Relaxed structures from a DFT study of the (10-11) twin boundary in corundum Al2O3

They can include metastable forms and reference structures, such as a clean host or a free molecule. Learned potentials proposed many of the starting structures, and made any amorphous part.

One form of the boundary (92 Al and 138 O atoms), relaxed in r2SCAN:
230
Lattice="11.8987 -4.5445 0 2.3797 4.5445 0 2.5094 -0.1748 30.3261" pbc="T T T"
O 4.295 -1.207 0.214
O 9.058 -1.206 0.236
O 1.92 3.334 0.225
Al 1.189 -0.434 0.559
Al 5.947 -0.44 0.572
Al 10.706 -0.434 0.599
O 2.641 0.823 0.963
O 7.41 0.827 0.985
O 12.171 0.822 1.005
Al 8.337 -2.456 1.402
Al 13.083 -2.453 1.398
Al 5.955 2.085 1.372
O 6.683 -1.686 1.744
O 4.29 2.852 1.714
O 11.44 -1.686 1.762
O 0.456 0.44 2.179
O 5.218 0.44 2.163
O 9.983 0.446 2.191
Al 3.567 1.211 2.5
Al 10.711 -3.34 2.576
Al 8.333 1.208 2.563
O 6.874 2.469 2.944
O 9.259 -2.072 2.968
O 2.104 2.46 2.977
Al 5.966 -0.808 3.324
Al 10.724 -0.813 3.35
Al 3.553 3.716 3.313
O 2.84 -0.049 3.67
O 7.589 -0.019 3.724
O 12.355 -0.036 3.756
O 4.323 2.094 4.1
O 11.465 -2.458 4.188
O 6.684 -2.424 4.165
Al 8.336 -1.639 4.544
Al 5.959 2.841 4.511
Al 13.1 -1.69 4.646
O 5.045 -0.41 4.868
O 9.773 -0.385 4.86
O 2.639 4.126 4.88
Al 3.629 0.794 5.176
Al 10.676 -3.69 5.335
Al 8.335 0.908 5.369
O 9.088 -2.876 5.693
O 6.675 1.626 5.715
O 2.076 1.6 5.751
O 2.852 -0.772 6.103
O 12.26 -0.804 6.205
O 7.616 -0.746 6.163
Al 1.203 0.083 6.328
Al 10.673 0.129 6.342
Al 5.975 0.02 6.437
O 4.445 1.292 6.756
O 11.602 -3.392 6.859
O 9.292 1.239 6.871
Al 8.25 -1.937 7.444
Al 6.011 2.588 7.355
O 5.197 -1.13 7.519
O 10.1 -1.14 7.567
Al 3.038 1.838 7.625
O 3.031 3.505 7.564
Al 11.78 -1.86 7.771
O 6.294 1.034 8.288
O 11.134 1.12 8.335
O 1.617 1.148 8.35
Al 14.287 0.059 8.752
Al 9.577 0.167 8.775
Al 4.857 -0.062 8.878
O 3.205 -0.935 9.008
O 8.002 -0.85 8.981
O 12.687 -0.834 9.022
O 11.224 -2.933 9.436
O 3.93 1.491 9.377
O 8.802 1.538 9.598
Al 7.233 0.757 9.843
Al 11.97 0.8 9.879
Al 2.384 0.679 9.962
O 5.759 -0.487 10.328
O 10.524 -0.462 10.286
O 3.336 4.04 10.253
Al 4.805 2.718 10.524
Al 7.206 -1.765 10.596
Al 11.958 -1.72 10.647
O 8.867 -2.513 11.021
O 13.583 -2.538 11.025
O 6.436 1.991 10.995
O 12.724 -0.099 11.448
O 7.924 -0.151 11.462
O 3.163 -0.138 11.452
Al 4.813 -0.932 11.848
Al 9.579 -0.879 11.816
Al 14.352 -0.908 11.833
O 11.053 -2.145 12.216
O 3.9 2.367 12.166
O 8.646 2.377 12.218
Al 2.442 1.122 12.633
Al 7.204 1.099 12.61
Al 11.963 1.143 12.623
O 12.699 -4.194 12.986
O 5.543 0.35 12.986
O 10.318 0.363 12.982
O 8.86 -1.775 13.428
O 13.622 -1.776 13.425
O 6.466 2.765 13.421
Al 11.962 -2.537 13.784
Al 4.822 1.995 13.76
Al 9.577 2.004 13.772
O 3.365 0.738 14.179
O 8.122 0.732 14.18
O 12.891 0.739 14.181
Al 4.829 -0.528 14.587
Al 9.584 -0.521 14.583
Al 14.345 -0.52 14.587
O 6.474 -1.296 14.942
O 11.239 -1.29 14.941
O 4.094 3.247 14.932
O 12.694 -3.422 15.394
O 5.549 1.115 15.385
O 10.313 1.121 15.384
Al 2.443 0.345 15.74
Al 7.204 0.346 15.743
Al 11.959 0.354 15.739
O 3.897 -0.914 16.146
O 8.666 -0.907 16.146
O 13.423 -0.913 16.147
Al 4.826 2.362 16.542
Al 7.211 -2.179 16.554
Al 11.965 -2.169 16.566
O 10.322 -2.939 16.905
O 3.166 1.601 16.901
O 7.928 1.6 16.898
O 6.47 -0.538 17.344
O 11.245 -0.524 17.34
O 4.089 4.019 17.34
Al 4.825 -1.318 17.703
Al 9.584 -1.273 17.716
Al 14.346 -1.297 17.693
O 8.142 -2.552 18.108
O 5.735 1.97 18.111
O 12.888 -2.542 18.16
Al 2.436 0.733 18.493
Al 7.208 0.705 18.51
Al 11.974 0.757 18.478
O 4.064 -0.076 18.878
O 8.864 -0.024 18.864
O 13.625 -0.037 18.874
O 10.352 -2.166 19.331
O 7.921 2.338 19.305
O 3.205 2.363 19.301
Al 4.83 1.545 19.679
Al 9.581 1.59 19.731
Al 11.982 -2.893 19.803
O 6.264 0.287 20.04
O 11.029 0.312 19.998
O 13.452 -4.215 20.074
Al 4.818 -0.975 20.447
Al 14.404 -0.854 20.365
Al 9.555 -0.932 20.483
O 7.986 -1.713 20.728
O 12.858 -1.666 20.949
O 5.564 2.758 20.89
O 4.1 0.659 21.304
O 8.786 0.675 21.345
O 13.583 0.76 21.318
Al 11.931 -0.113 21.448
Al 7.211 -0.342 21.551
Al 2.501 -0.234 21.574
O 5.653 -1.295 21.991
O 15.171 -1.323 21.976
O 10.494 -1.208 22.038
Al 5.008 1.685 22.555
Al 13.75 -2.013 22.702
O 13.757 -3.679 22.762
O 6.688 0.965 22.759
O 11.591 0.955 22.807
Al 8.537 1.762 22.882
Al 10.777 -2.763 22.971
O 7.496 -1.414 23.456
O 5.185 3.217 23.467
O 12.343 -1.467 23.57
Al 10.813 -0.195 23.889
Al 6.115 -0.304 23.985
Al 15.585 -0.258 23.998
O 4.528 0.629 24.121
O 9.172 0.571 24.163
O 13.935 0.597 24.223
O 10.113 -1.801 24.611
O 14.712 -1.774 24.575
O 7.7 2.701 24.633
Al 8.453 -1.082 24.958
Al 6.112 3.515 24.991
Al 13.159 -0.968 25.15
O 14.149 -4.301 25.446
O 7.015 0.21 25.466
O 11.743 0.236 25.458
Al 3.688 1.515 25.68
Al 10.829 -3.016 25.815
Al 8.452 1.464 25.783
O 5.322 2.283 26.138
O 12.464 -2.269 26.226
O 10.104 2.249 26.161
O 9.199 -0.155 26.603
O 4.433 -0.139 26.57
O 13.948 -0.125 26.656
Al 13.235 -3.89 27.013
Al 6.064 0.638 26.977
Al 10.822 0.633 27.002
O 14.684 -2.635 27.349
O 9.914 -2.643 27.382
O 7.529 1.898 27.358
Al 6.077 3.165 27.75
Al 8.455 -1.383 27.763
Al 13.221 -1.386 27.826
O 6.805 -0.621 28.135
O 16.332 -0.615 28.147
O 11.57 -0.615 28.163
O 12.498 -3.027 28.612
O 5.348 1.511 28.564
O 10.105 1.511 28.582
Al 3.705 2.278 28.928
Al 8.451 2.281 28.925
Al 10.833 -2.26 28.954
O 4.617 -0.996 29.321
O 9.378 -1.001 29.341
O 14.147 -0.998 29.363
Al 6.082 0.259 29.727
Al 10.84 0.266 29.754
Al 15.599 0.259 29.767
O 14.868 -3.509 30.102
O 7.729 1.031 30.09
O 12.493 1.032 30.112

One form of the boundary (92 Al and 138 O atoms), relaxed in r2SCAN:
230
Lattice="7.1392 -4.5445 0 7.1392 4.5445 0 0.1582 4.3966 30.3359" pbc="T T T"
O 4.297 -1.207 0.221
O 9.054 -1.206 0.233
O 6.681 3.336 0.221
Al 1.188 -0.433 0.573
Al 5.948 -0.438 0.573
Al 10.706 -0.436 0.584
O 2.646 0.828 0.977
O 7.411 0.82 0.992
O 12.165 0.824 0.983
Al 8.332 -2.452 1.41
Al 5.958 2.086 1.377
Al 10.706 2.086 1.385
O 6.682 -1.685 1.745
O 4.295 2.853 1.731
O 9.057 2.855 1.74
O 0.459 0.444 2.173
O 5.225 0.44 2.172
O 9.973 0.442 2.19
Al 5.95 -3.337 2.544
Al 3.579 1.222 2.511
Al 8.323 1.194 2.579
O 4.501 -2.08 2.949
O 9.246 -2.077 2.991
O 6.871 2.469 2.95
Al 5.982 -0.815 3.332
Al 10.685 -0.816 3.348
Al 8.334 3.725 3.31
O 2.844 -0.047 3.673
O 12.347 -0.034 3.704
O 7.593 -0.024 3.769
O 4.322 2.099 4.121
O 6.711 -2.437 4.163
O 9.061 2.098 4.164
Al 10.718 2.829 4.522
Al 5.951 2.891 4.518
Al 8.343 -1.666 4.668
O 7.417 4.151 4.839
O 5.026 -0.401 4.856
O 9.779 -0.415 4.915
Al 3.593 0.792 5.169
Al 13.092 0.868 5.296
Al 8.342 0.887 5.4
O 11.483 1.64 5.67
O 6.682 1.669 5.728
O 2.072 1.595 5.774
O 2.844 -0.778 6.126
O 5.236 3.771 6.122
O 7.509 -0.77 6.226
Al 5.915 0.116 6.365
Al 10.76 0.104 6.394
Al 8.31 4.586 6.352
O 6.866 -3.344 6.803
O 4.417 1.217 6.781
O 9.301 1.242 6.878
Al 10.571 2.587 7.429
Al 6.077 2.665 7.389
O 7.672 3.436 7.536
O 5.327 -1.144 7.566
O 10.132 -1.033 7.579
Al 3.002 1.851 7.591
Al 7.029 -1.875 7.781
O 6.288 1.103 8.312
O 11.147 1.137 8.321
O 1.626 1.104 8.354
Al 9.546 0.162 8.736
Al 7.248 4.567 8.827
Al 4.849 0.029 8.874
O 7.905 -0.83 9.026
O 5.638 3.683 8.995
O 10.382 3.672 8.996
O 3.94 1.55 9.39
O 13.631 1.607 9.43
O 8.798 1.524 9.594
Al 11.994 0.78 9.838
Al 7.214 0.797 9.874
Al 2.429 0.707 9.981
O 5.753 -0.461 10.328
O 10.521 -0.471 10.252
O 8.153 4.065 10.308
Al 4.809 2.812 10.522
Al 9.593 2.738 10.598
Al 7.228 -1.725 10.655
O 1.71 2.021 11.032
O 6.441 2.027 11.004
O 11.254 2.027 11.013
O 5.584 4.45 11.419
O 3.192 -0.117 11.471
O 7.941 -0.134 11.485
Al 9.616 -0.876 11.813
Al 7.202 3.641 11.839
Al 4.829 -0.9 11.861
O 6.296 -2.151 12.217
O 3.919 2.398 12.177
O 8.666 2.394 12.218
Al 7.218 1.127 12.626
Al 11.981 1.126 12.609
Al 2.453 1.15 12.645
O 5.565 0.369 12.995
O 10.332 0.37 12.984
O 7.946 4.91 12.989
O 1.737 2.777 13.435
O 6.485 2.783 13.422
O 11.249 2.782 13.432
Al 7.216 -2.532 13.783
Al 4.834 2.02 13.763
Al 9.594 2.015 13.783
O 8.141 0.75 14.189
O 3.383 0.753 14.186
O 5.758 5.292 14.179
Al 4.844 -0.506 14.594
Al 9.599 -0.511 14.591
Al 7.219 4.033 14.587
O 6.492 -1.281 14.944
O 4.111 3.263 14.939
O 8.868 3.264 14.945
O 5.569 1.133 15.391
O 10.326 1.133 15.397
O 7.945 5.678 15.392
Al 7.218 0.364 15.749
Al 4.837 4.908 15.745
Al 9.593 4.902 15.742
O 6.296 3.647 16.146
O 8.678 -0.895 16.157
O 11.054 3.643 16.15
Al 4.843 2.381 16.553
Al 9.603 2.377 16.573
Al 7.221 6.929 16.553
O 3.188 1.614 16.904
O 7.952 1.614 16.914
O 12.7 1.619 16.901
O 6.491 -0.514 17.346
O 8.871 4.028 17.341
O 4.104 4.026 17.352
Al 11.984 3.246 17.691
Al 2.456 3.27 17.727
Al 7.219 3.27 17.71
O 5.77 2.003 18.118
O 8.141 6.548 18.119
O 10.518 1.999 18.158
Al 7.234 0.755 18.497
Al 4.821 5.272 18.523
Al 9.608 5.297 18.475
O 8.852 -0.054 18.917
O 6.496 4.53 18.85
O 11.244 4.514 18.865
O 3.182 2.369 19.323
O 7.995 2.37 19.331
O 12.727 2.376 19.304
Al 4.844 1.659 19.738
Al 7.209 6.122 19.681
Al 9.628 1.584 19.814
O 6.284 0.331 20.028
O 8.684 4.857 20.008
O 3.916 4.868 20.084
Al 12.008 3.689 20.355
Al 2.443 3.617 20.498
Al 7.223 3.6 20.462
O 5.638 2.873 20.742
O 0.806 2.79 20.906
O 10.497 2.847 20.946
O 4.055 0.725 21.34
O 8.798 0.714 21.341
O 6.532 5.227 21.31
Al 7.189 -0.171 21.508
Al 9.587 4.367 21.461
Al 4.891 4.235 21.6
O 3.29 3.259 22.015
O 8.149 3.294 22.024
O 12.81 3.292 21.982
Al 7.407 6.271 22.555
Al 11.435 2.545 22.745
O 6.765 0.96 22.8
O 4.305 5.43 22.757
O 9.11 5.541 22.77
Al 8.36 1.731 22.947
Al 3.865 1.81 22.906
O 5.136 3.155 23.458
O 7.571 7.741 23.533
O 10.02 3.18 23.555
Al 3.677 4.292 23.942
Al 6.127 -0.19 23.984
Al 8.522 4.281 23.971
O 6.928 5.167 24.11
O 9.201 0.626 24.214
O 11.593 5.174 24.21
O 7.755 2.728 24.608
O 12.365 2.801 24.562
O 2.953 2.757 24.666
Al 6.095 3.51 24.936
Al 1.345 3.529 25.04
Al 10.844 3.605 25.167
O 4.658 4.811 25.421
O 7.02 0.245 25.497
O 9.411 4.798 25.479
Al 6.094 6.062 25.668
Al 8.486 1.506 25.818
Al 3.719 1.567 25.814
O 5.375 2.298 26.172
O 10.115 2.298 26.215
O 7.726 6.834 26.173
O 2.09 4.431 26.632
O 6.844 4.42 26.567
O 11.592 4.443 26.663
Al 6.103 0.672 27.026
Al 3.751 5.213 26.988
Al 8.455 5.211 27.004
O 5.191 6.474 27.344
O 7.566 1.928 27.386
O 9.936 6.477 27.387
Al 6.114 3.202 27.757
Al 10.858 3.174 27.825
Al 8.487 7.733 27.792
O 4.464 3.955 28.146
O 9.211 3.957 28.164
O 13.978 3.952 28.163
O 5.38 1.541 28.596
O 10.142 1.543 28.605
O 7.755 6.081 28.591
Al 6.104 6.848 28.926
Al 3.73 2.31 28.95
Al 8.479 2.31 28.959
O 7.025 3.576 29.344
O 2.272 3.573 29.352
O 11.791 3.568 29.359
Al 3.73 4.833 29.752
Al 8.488 4.834 29.763
Al 13.249 4.83 29.763
O 7.756 1.061 30.115
O 5.382 5.603 30.103
O 10.139 5.603 30.115

One form of the boundary (92 Al and 138 O atoms), relaxed in r2SCAN:
230
Lattice="11.8987 -4.5445 0 2.3797 4.5445 0 2.5152 0.1481 30.3312" pbc="T T T"
O 4.297 -1.208 0.208
O 9.056 -1.204 0.237
O 1.92 3.335 0.229
Al 1.191 -0.432 0.553
Al 5.944 -0.44 0.568
Al 10.707 -0.434 0.61
O 2.644 0.822 0.957
O 7.41 0.825 0.988
O 12.168 0.824 1.005
Al 8.342 -2.452 1.414
Al 13.078 -2.452 1.398
Al 5.957 2.084 1.363
O 6.682 -1.684 1.743
O 4.294 2.853 1.714
O 11.435 -1.692 1.76
O 0.459 0.443 2.172
O 5.218 0.439 2.164
O 9.981 0.446 2.199
Al 3.568 1.213 2.488
Al 10.708 -3.337 2.58
Al 8.334 1.206 2.561
O 6.87 2.472 2.939
O 9.255 -2.063 2.973
O 2.115 2.455 2.975
Al 5.973 -0.819 3.316
Al 3.55 3.72 3.299
Al 10.71 -0.813 3.372
O 12.374 -0.063 3.722
O 2.838 -0.045 3.67
O 7.575 -0.014 3.743
O 4.328 2.097 4.106
O 11.472 -2.458 4.188
O 9.048 2.116 4.16
Al 5.954 2.852 4.493
Al 8.338 -1.681 4.609
Al 13.093 -1.658 4.628
O 5.038 -0.395 4.856
O 9.75 -0.392 4.891
O 2.667 4.14 4.867
Al 3.62 0.799 5.16
Al 10.674 -3.682 5.342
Al 8.314 0.856 5.318
O 9.088 -2.947 5.593
O 6.68 1.673 5.725
O 2.104 1.629 5.765
O 2.872 -0.774 6.107
O 7.525 -0.784 6.199
O 12.322 -0.782 6.175
Al 1.207 0.116 6.302
Al 5.951 0.103 6.367
Al 10.681 0.2 6.371
O 4.425 1.222 6.789
O 11.625 -3.358 6.868
O 9.151 1.196 6.854
Al 6.104 2.703 7.381
O 5.387 -1.089 7.596
O 10.257 -1.012 7.614
Al 3.03 1.921 7.575
O 3.097 3.588 7.593
Al 7.396 -1.899 7.75
Al 11.837 -1.776 7.751
O 6.305 1.191 8.324
O 10.997 1.35 8.331
O 1.609 1.318 8.37
Al 14.288 0.193 8.721
Al 9.579 0.146 8.769
Al 4.876 0.124 8.873
O 3.265 -0.782 8.956
O 7.936 -0.688 9.048
O 12.684 -0.66 9.007
O 11.232 -2.797 9.439
O 3.943 1.646 9.39
O 8.824 1.721 9.494
Al 11.941 0.992 9.804
Al 7.245 0.924 9.869
Al 2.381 0.867 9.968
O 3.36 4.192 10.241
O 5.755 -0.33 10.342
O 10.509 -0.314 10.302
Al 4.807 2.887 10.51
Al 7.202 -1.607 10.643
Al 11.955 -1.55 10.629
O 8.857 -2.356 11.025
O 13.583 -2.367 11.029
O 6.445 2.16 10.997
O 3.161 0.024 11.443
O 12.721 0.057 11.438
O 7.941 0.038 11.469
Al 9.589 -0.727 11.836
Al 14.35 -0.741 11.82
Al 4.803 -0.76 11.851
O 11.053 -1.987 12.215
O 3.904 2.528 12.167
O 8.653 2.537 12.221
Al 2.442 1.29 12.635
Al 7.201 1.269 12.627
Al 11.974 1.289 12.604
O 12.701 -4.033 12.983
O 5.546 0.512 12.99
O 10.323 0.524 12.991
O 8.861 -1.611 13.429
O 13.624 -1.615 13.428
O 6.469 2.928 13.423
Al 11.963 -2.376 13.781
Al 4.819 2.16 13.762
Al 9.589 2.16 13.78
O 3.367 0.899 14.181
O 8.126 0.897 14.185
O 12.893 0.9 14.179
Al 4.829 -0.364 14.595
Al 9.589 -0.361 14.587
Al 14.348 -0.359 14.584
O 6.478 -1.135 14.94
O 11.241 -1.13 14.945
O 4.098 3.41 14.936
O 12.696 -3.262 15.395
O 5.552 1.278 15.386
O 10.316 1.283 15.391
Al 2.446 0.507 15.747
Al 7.205 0.51 15.744
Al 11.964 0.512 15.736
O 8.667 -0.749 16.146
O 3.901 -0.751 16.152
O 13.427 -0.75 16.15
Al 7.205 -2.012 16.551
Al 11.975 -2.012 16.569
Al 4.831 2.524 16.55
O 10.325 -2.779 16.908
O 3.17 1.763 16.903
O 7.933 1.759 16.902
O 6.471 -0.376 17.34
O 11.248 -0.364 17.342
O 4.092 4.181 17.348
Al 4.82 -1.141 17.728
Al 9.593 -1.12 17.705
Al 14.352 -1.142 17.696
O 8.141 -2.388 18.11
O 5.741 2.135 18.116
O 12.89 -2.38 18.165
Al 2.444 0.889 18.511
Al 7.205 0.875 18.495
Al 11.991 0.908 18.48
O 4.073 0.091 18.893
O 8.853 0.11 18.862
O 13.633 0.125 18.888
O 10.348 -2.012 19.334
O 3.211 2.516 19.302
O 7.937 2.504 19.306
Al 4.839 1.698 19.702
Al 9.592 1.755 19.688
Al 11.987 -2.739 19.821
O 6.285 0.463 20.029
O 11.039 0.478 19.989
O 13.433 -4.044 20.09
Al 14.412 -0.719 20.363
Al 4.853 -0.844 20.528
Al 9.548 -0.776 20.462
O 7.97 -1.573 20.838
O 12.851 -1.498 20.941
O 5.562 2.945 20.892
O 4.11 0.808 21.325
O 8.858 0.836 21.283
O 13.529 0.93 21.375
Al 11.918 0.024 21.458
Al 2.505 -0.045 21.61
Al 7.215 0.002 21.562
O 5.796 -1.202 22
O 15.184 -1.17 21.962
O 10.489 -1.043 22.007
Al 4.957 1.924 22.58
Al 9.398 2.047 22.581
O 13.697 -3.44 22.738
O 6.536 1.16 22.717
O 11.407 1.237 22.735
Al 13.763 -1.773 22.757
Al 10.69 -2.555 22.95
O 12.369 -1.074 23.543
O 7.643 -1.048 23.477
O 5.168 3.506 23.463
Al 6.113 -0.052 23.96
Al 10.843 0.045 23.964
Al 15.587 0.033 24.029
O 9.269 0.932 24.132
O 4.472 0.93 24.156
O 13.921 0.922 24.225
O 10.113 -1.525 24.607
O 14.69 -1.481 24.566
O 7.706 3.096 24.738
Al 8.48 -0.708 25.013
Al 6.119 3.83 24.989
Al 13.173 -0.651 25.171
O 7.044 0.54 25.44
O 14.127 -3.992 25.464
O 11.756 0.543 25.475
Al 3.701 1.806 25.704
Al 8.456 1.829 25.722
Al 10.84 -2.704 25.838
O 5.322 2.607 26.143
O 7.745 -1.967 26.171
O 12.466 -1.949 26.225
O 4.42 0.211 26.609
O 9.219 0.162 26.589
O 13.956 0.193 26.661
Al 13.244 -3.572 27.032
Al 6.084 0.961 26.959
Al 10.821 0.967 27.015
O 9.924 -2.324 27.392
O 14.678 -2.307 27.356
O 7.539 2.211 27.358
Al 8.46 -1.057 27.77
Al 13.226 -1.065 27.843
Al 6.086 3.485 27.752
O 6.813 -0.298 28.132
O 11.576 -0.291 28.167
O 16.335 -0.295 28.159
O 12.5 -2.705 28.618
O 5.359 1.84 28.571
O 10.112 1.832 28.589
Al 3.716 2.6 28.933
Al 8.452 2.6 28.917
Al 10.837 -1.936 28.968
O 4.626 -0.676 29.326
O 9.384 -0.677 29.343
O 14.15 -0.674 29.374
Al 6.087 0.582 29.721
Al 10.85 0.589 29.763
Al 15.603 0.58 29.778
O 14.874 -3.187 30.103
O 7.737 1.352 30.094
O 12.496 1.357 30.123

One form of the boundary (32 Al and 48 O atoms), relaxed in r2SCAN:
80
Lattice="4.7595 0 0 -2.3798 4.5445 0 0 0 31.7919" pbc="T T T"
O -0.461 3.337 0.222
Al 1.19 4.106 0.579
O 0.268 0.824 0.984
Al 3.569 2.085 1.382
O 1.919 2.856 1.746
O 2.837 0.445 2.183
Al 1.187 1.208 2.557
O -0.268 2.472 2.944
Al 1.192 3.74 3.337
O -1.925 4.51 3.713
O 1.921 2.1 4.166
Al -1.184 2.877 4.5
O 0.259 4.125 4.885
Al 1.195 0.874 5.359
O -0.467 1.618 5.687
O -1.933 3.771 6.121
Al 1.197 4.513 6.415
O 2.125 1.188 6.909
Al -1.232 2.532 7.259
O 0.451 3.355 7.594
O 4.021 1.083 8.302
Al 2.338 0.259 8.637
O -1.445 3.461 8.987
Al 0.007 2.241 9.481
O 1.637 1.499 9.775
O 0.723 3.891 10.209
Al 2.385 3.146 10.537
O -0.931 1.853 11.011
Al 2.385 0.605 11.395
O -1.649 4.372 11.73
O 1.644 2.238 12.183
Al 0.002 1.468 12.559
O 3.302 0.2 12.952
Al 2.377 3.481 13.339
O -0.732 2.717 13.713
O 0.729 0.584 14.15
Al -0.001 4.357 14.514
O 1.458 3.096 14.912
Al 0 1.833 15.317
O 3.109 1.065 15.674
O -0.729 3.48 16.118
Al 2.38 2.711 16.475
O 0.922 1.449 16.88
Al 2.381 0.187 17.278
O 1.651 3.961 17.642
O 3.112 1.827 18.079
Al 0.002 1.064 18.452
O -0.922 4.345 18.84
Al 2.378 3.077 19.233
O 0.735 2.307 19.609
O 4.028 0.172 20.062
Al -0.006 3.94 20.396
O 3.311 2.692 20.781
Al -0.005 1.398 21.254
O 1.657 0.654 21.582
O 0.743 3.045 22.017
Al 2.373 2.303 22.311
O 3.824 1.084 22.805
Al 0.042 4.285 23.155
O -1.641 3.461 23.49
O 1.929 1.189 24.198
Al 3.612 2.013 24.533
O 0.255 3.356 24.883
Al 1.183 0.031 25.376
O 4.313 0.773 25.671
O 2.846 2.926 26.105
Al 1.185 3.67 26.433
O 2.121 0.42 26.907
Al 3.564 1.668 27.291
O 0.459 2.444 27.626
O 4.305 0.034 28.079
Al 1.188 0.805 28.455
O 2.648 2.073 28.848
Al 1.192 3.336 29.235
O -0.458 4.099 29.609
O 0.461 1.689 30.046
Al -1.189 2.46 30.41
O 2.112 3.721 30.808
Al 1.19 0.439 31.213
O 2.841 1.207 31.57

One form of the boundary (64 Al and 96 O atoms), relaxed in r2SCAN:
160
Lattice="4.7595 0 0 0 9.089 0 -2.2338 -4.108 31.819" pbc="T T T"
O 4.299 3.34 0.218
O 1.919 7.881 0.226
Al 1.19 4.108 0.575
Al 3.569 8.65 0.584
O 0.268 0.827 0.976
O 2.647 5.365 0.99
Al 3.572 2.09 1.382
Al 1.188 6.629 1.386
O 1.921 2.859 1.738
O 4.295 7.395 1.751
O 2.84 0.447 2.181
O 0.458 4.99 2.189
Al 1.188 1.213 2.538
Al 3.566 5.748 2.563
O 4.493 2.482 2.938
O 2.117 7.011 2.953
Al 1.194 3.728 3.33
Al 3.566 8.289 3.344
O 0.469 -0.058 3.675
O 2.826 4.517 3.74
O 1.92 2.109 4.153
O 4.305 6.64 4.181
Al 3.583 2.845 4.546
Al 1.192 7.433 4.496
O 2.63 -0.407 4.895
O 0.249 4.128 4.886
Al 1.164 0.86 5.293
Al 3.574 5.417 5.361
O 4.308 1.573 5.573
O 1.933 6.197 5.716
O 0.431 -0.772 6.117
O 2.812 3.789 6.145
Al 1.169 4.572 6.347
Al 3.594 0.127 6.408
O 1.991 1.192 6.891
O -0.218 5.684 6.938
Al 1.241 7.19 7.256
Al 2.652 2.739 7.61
O 2.902 8.018 7.624
O 0.904 3.455 7.799
O 3.866 1.37 8.252
O 1.691 5.856 8.386
Al 2.356 0.344 8.661
Al 0.098 4.981 8.681
O 0.977 -0.872 9.009
O 3.406 3.721 9.005
Al 0.045 2.445 9.353
Al 2.47 6.969 9.52
O 1.68 1.713 9.715
O -0.659 6.239 9.807
O 3.166 -0.457 10.225
O 0.794 4.102 10.264
Al 0.077 -1.2 10.559
Al 2.451 3.365 10.59
O 3.887 2.065 10.976
O 1.525 6.617 11.05
Al 2.461 0.816 11.397
Al 0.08 5.361 11.422
O 0.802 0.053 11.73
O 3.183 4.589 11.764
O 1.721 2.45 12.181
O -0.661 7.002 12.207
Al 0.067 1.691 12.539
Al 2.457 6.23 12.587
O 3.375 0.422 12.955
O 0.996 4.959 12.98
Al 0.073 -0.839 13.354
Al 2.448 3.698 13.362
O 1.721 -1.605 13.73
O -0.659 2.932 13.719
O 0.803 0.803 14.153
O 3.182 5.347 14.174
Al 2.452 0.033 14.522
Al 0.071 4.576 14.534
O -0.848 -1.227 14.924
O 1.531 3.311 14.929
Al 0.074 2.049 15.321
Al 2.452 6.599 15.335
O 3.182 1.284 15.687
O 0.802 5.827 15.69
O 1.723 -0.846 16.129
O -0.657 3.697 16.132
Al 0.073 -1.618 16.484
Al 2.452 2.932 16.498
O 0.995 1.67 16.891
O 3.374 6.208 16.895
Al 2.455 0.405 17.285
Al 0.073 4.948 17.297
O -0.656 -0.366 17.645
O 1.722 4.178 17.666
O 3.185 2.049 18.101
O 0.804 6.586 18.089
Al 0.077 1.283 18.457
Al 2.452 5.82 18.465
O 1.53 0.022 18.839
O -0.85 4.559 18.864
Al 0.068 -1.249 19.232
Al 2.459 3.29 19.28
O 3.186 -2.021 19.612
O 0.805 2.531 19.638
O -0.657 0.392 20.055
O 1.724 4.928 20.089
Al 2.445 -0.38 20.397
Al 0.065 4.165 20.422
O 1 -1.636 20.769
O -1.361 2.916 20.843
Al 0.075 1.616 21.229
Al 2.448 6.181 21.26
O 1.732 0.879 21.555
O -0.64 5.438 21.594
O 3.185 -1.258 22.012
O 0.846 3.268 22.105
Al 0.055 -1.988 22.299
Al 2.481 2.536 22.466
O -0.88 1.26 22.814
O 1.549 5.853 22.81
Al 2.428 0 23.138
Al 0.169 4.637 23.158
O 0.834 -0.875 23.433
O -1.341 3.611 23.567
O 1.622 1.526 24.021
O -0.377 -3.037 24.195
Al -0.127 2.242 24.209
Al 1.284 -2.209 24.563
O 2.743 -0.703 24.881
O 0.535 3.789 24.928
Al -1.068 4.854 25.411
Al 1.357 0.409 25.472
O -0.287 1.192 25.674
O 2.095 5.753 25.703
O 0.593 -1.216 26.103
O -1.782 3.408 26.246
Al -1.048 -0.436 26.458
Al 1.361 4.121 26.526
O 2.276 0.853 26.933
O -0.104 5.388 26.924
Al 1.334 -2.452 27.323
Al -1.058 2.136 27.273
O -1.779 -1.659 27.638
O 0.606 2.872 27.666
O -0.301 0.464 28.079
O 2.057 5.039 28.144
Al -1.041 -3.308 28.475
Al 1.331 1.253 28.489
O 0.409 -2.03 28.866
O -1.967 2.499 28.881
Al -1.04 -0.767 29.256
Al 1.338 3.768 29.281
O 2.068 -0.009 29.63
O -0.315 4.534 29.638
O -1.77 -2.414 30.068
O 0.604 2.122 30.081
Al 1.338 -1.648 30.433
Al -1.047 2.891 30.437
O -0.121 -0.384 30.829
O 2.258 4.154 30.843
Al -1.043 -3.669 31.235
Al 1.336 0.873 31.244
O 0.607 -2.9 31.593
O -1.774 1.641 31.601
